Relaxed structures: SrGeO3/NaTaO3 on SrGeO3(001)

Each layer is strained to the substrate's lattice, and an alloy is one ordered cell. In a superlattice, the layers' middles were held while the interfaces relaxed.

Bulk NaTaO3, strained in its (001) plane, started from a⁻a⁻c⁺ tilts (NaTaO3), relaxed in r2SCAN:
{"group": "Pnma", "cell": {"a": 5.378, "b": 7.846, "c": 5.378}, "sites": [["Na", "4c", 0.0258, 0.75, 0.5013], ["O", "4c", 0.0158, 0.25, 0.0606], ["O", "8d", 0.1953, 0.0311, 0.6949], ["Ta", "4a", 0, 0, 0]]}

Bulk NaTaO3, strained in its (001) plane, started from a⁻a⁻c⁻ tilts (NaTaO3), relaxed in r2SCAN:
{"group": "C2/c", "cell": {"a": 9.528, "b": 5.378, "c": 5.378, "beta": 123.8}, "sites": [["Na", "4e", 0, 0.2406, 0.75], ["O", "4e", 0, 0.2119, 0.25], ["O", "8f", 0.2321, 0.4404, 0.792], ["Ta", "4d", 0.25, 0.25, 0.5]]}

A superlattice of the two layers (13 Ge, 11 Na, 72 O, 13 Sr and 11 Ta atoms), relaxed in r2SCAN:
120
Lattice="5.378 0 0 0 5.378 0 0 0 46.2937" pbc="T T T"
Ta 0.002 0 0.1
O 3.879 1.269 0.127
Ge 2.667 2.688 0.092
O 4.099 3.895 0.128
Na 0.013 2.627 1.904
O 2.453 2.733 1.949
Na 2.671 5.301 1.906
O 0.245 0.048 1.994
O 3.711 1.002 3.726
O 4.357 3.698 3.724
Ta 2.7 2.692 3.889
Ta 5.36 0.003 3.977
O 1.047 1.616 4.15
O 1.632 4.307 4.148
Na 2.684 0.14 5.875
O 2.997 2.602 5.884
Na 5.371 2.815 5.878
O 5.043 5.284 5.903
O 1.048 1.639 7.602
O 1.641 4.328 7.602
Ta 0 0 7.846
Ta 2.689 2.689 7.846
O 3.737 1.05 8.09
O 4.33 3.739 8.09
O 0.326 0.085 9.807
Na 0.007 2.55 9.807
O 2.363 2.774 9.807
Na 2.682 5.239 9.807
O 3.737 1.05 11.525
O 4.33 3.739 11.525
Ta 0 0 11.769
Ta 2.689 2.689 11.769
O 1.048 1.639 12.013
O 1.641 4.328 12.013
Na 2.696 0.139 13.73
O 3.015 2.604 13.73
Na 5.371 2.828 13.73
O 5.052 5.293 13.73
O 1.042 1.638 15.453
O 1.635 4.322 15.485
Ta 5.367 0.01 15.685
Ta 2.698 2.689 15.687
O 3.711 1.024 15.892
O 4.338 3.724 15.927
Na 2.671 5.271 17.649
O 0.249 0.117 17.655
Na 0.029 2.584 17.665
O 2.419 2.713 17.655
O 4.33 3.744 19.435
O 3.708 1.027 19.498
Ta 2.673 2.683 19.624
Ta 0.009 5.372 19.622
O 1.683 4.379 19.693
O 1.015 1.679 19.819
O 2.842 2.714 21.59
O 5.275 5.307 21.59
Sr 2.693 0.017 21.757
Na 5.361 2.7 21.835
O 1.354 1.336 23.412
O 4.037 1.345 23.548
Ge 2.697 2.694 23.499
O 1.341 4.027 23.451
Ge 5.375 5.375 23.5
O 4.007 4.061 23.592
O 0.078 0.019 25.396
Sr 2.688 0.003 25.412
Sr 0.001 2.689 25.376
O 2.616 2.668 25.396
O 4.038 4.03 27.243
Ge 0.004 0.002 27.29
O 1.342 1.348 27.344
O 4.032 1.342 27.261
Ge 2.686 2.688 27.29
O 1.349 4.037 27.326
Sr 2.691 0 29.187
O 2.734 2.695 29.189
Sr 5.377 2.69 29.183
O 5.335 5.372 29.189
Ge 0 0 31.083
O 1.344 1.345 31.061
O 4.033 1.344 31.104
Ge 2.689 2.689 31.083
O 1.345 4.034 31.061
O 4.034 4.033 31.104
O 0.031 0 32.984
Sr 2.689 0 32.984
Sr 0 2.689 32.984
O 2.658 2.689 32.984
Ge 0 0 34.886
O 1.344 1.345 34.907
O 4.033 1.344 34.864
Ge 2.689 2.689 34.886
O 1.345 4.034 34.907
O 4.034 4.033 34.864
Sr 2.689 0 36.787
O 5.347 0 36.787
Sr 0.001 2.689 36.787
O 2.72 2.689 36.787
O 1.342 1.35 38.649
O 1.346 4.039 38.649
Ge 0.003 0.003 38.675
O 4.032 1.346 38.717
Ge 2.686 2.692 38.682
O 4.035 4.035 38.716
O 0.066 0.005 40.571
Sr 2.688 0.007 40.567
Sr 0.001 2.696 40.567
O 2.623 2.695 40.581
O 4.049 1.365 42.41
O 4.02 4.058 42.411
Ge 5.37 0.009 42.453
O 1.354 1.339 42.531
Ge 2.697 2.699 42.487
O 1.33 4.032 42.532
Sr 2.685 0.021 44.334
O 5.277 0.006 44.344
Sr 5.377 2.707 44.331
O 2.804 2.694 44.373
O 1.266 1.483 46.179
O 1.469 4.104 46.183
